Relaxed structures from a DFT study of the aqueous cleavage of the Si-Si bond of SiH3-SiH3 (a cluster model of silicon) by water (helped by H3PO4); 3 further explicit waters

They can include metastable forms and fragments. Learned potentials proposed many of the starting structures.

The reactants' complex (17 H, 8 O, 1 P and 2 Si atoms, singlet), relaxed in B3LYP-D4 in a continuum of water:
28
pbc="F F F"
Si 1.62 1.235 1.898
Si 1.899 -1.038 2.414
O -3.397 1.869 -1.884
O -1.347 0.064 0.521
P -1.353 -0.802 -0.798
O -1.119 -2.229 -0.465
O -0.314 -0.164 -1.787
O -2.738 -0.604 -1.506
O 2.128 -0.954 -1.65
O 1.333 -3.381 -0.768
O -1.637 2.672 0.103
H 1.503 1.448 0.434
H 2.806 1.992 2.383
H 0.414 1.786 2.567
H 2.201 -1.189 3.863
H 3.037 -1.604 1.641
H 0.679 -1.824 2.104
H -2.795 2.311 -1.243
H -3.134 2.202 -2.757
H -1.437 1.054 0.394
H 1.657 -3.682 0.094
H 0.669 -0.433 -1.68
H -3.013 0.361 -1.7
H 2.693 -0.483 -1.02
H 2 -1.865 -1.275
H 0.425 -3.027 -0.597
H -0.803 3.106 -0.142
H -1.978 3.18 0.857

The products' complex (17 H, 8 O, 1 P and 2 Si atoms, singlet), relaxed in B3LYP-D4 in a continuum of water:
28
pbc="F F F"
Si -3.334 -0.018 -0.138
Si -0.32 2.328 1.686
O -0.189 -1.946 1.55
O 2.231 -1.727 -1.39
P 1.55 -0.365 -1.006
O 0.182 -0.189 -1.576
O 2.597 0.677 -1.504
O 1.568 -0.252 0.568
O 1.122 -3.71 -0.132
O -1.954 -0.925 -0.21
O 1.791 3.084 -1.986
H -3.034 1.403 0.173
H -4.075 -0.071 -1.424
H -4.164 -0.602 0.94
H -1.204 3.418 2.173
H -0.857 1.028 2.148
H -0.278 2.366 0.206
H -0.422 -1.974 2.491
H -0.99 -1.629 1.061
H 1.56 3.204 -2.921
H -1.18 -0.619 -0.767
H 2.249 1.617 -1.691
H 1.759 -4.276 0.331
H 0.915 -0.861 1.037
H 1.043 2.533 2.233
H 0.633 -3.229 0.577
H 1.831 -2.542 -0.926
H 0.971 3.274 -1.501

An intermediate (17 H, 8 O, 1 P and 2 Si atoms, singlet), relaxed in B3LYP-D4 in a continuum of water:
28
pbc="F F F"
Si -3.237 -0.032 -0.102
Si -0.183 2.476 1.523
O -0.685 -1.665 2.506
O 2.432 -0.979 -2.193
P 1.646 -0.375 -1
O 0.272 -1.127 -0.986
O 1.368 1.131 -1.406
O 2.427 -0.488 0.266
O 1.504 -0.442 2.61
O -1.665 -0.124 0.453
O 1.281 -1.176 -4.476
H -4.143 0.385 0.996
H -3.597 -1.387 -0.576
H -3.339 0.94 -1.217
H -0.602 3.87 1.94
H 0.924 2.888 0.543
H 0.759 2.179 2.695
H -1.144 -1.21 1.758
H 1.894 -0.47 1.647
H 1.951 -1.043 -3.096
H -0.476 -0.73 -0.429
H 1.134 1.741 -0.667
H 1.266 0.498 2.783
H 0.598 -0.983 2.592
H -1.254 0.773 0.824
H -0.568 -2.587 2.223
H 0.945 -0.316 -4.779
H 0.496 -1.746 -4.428
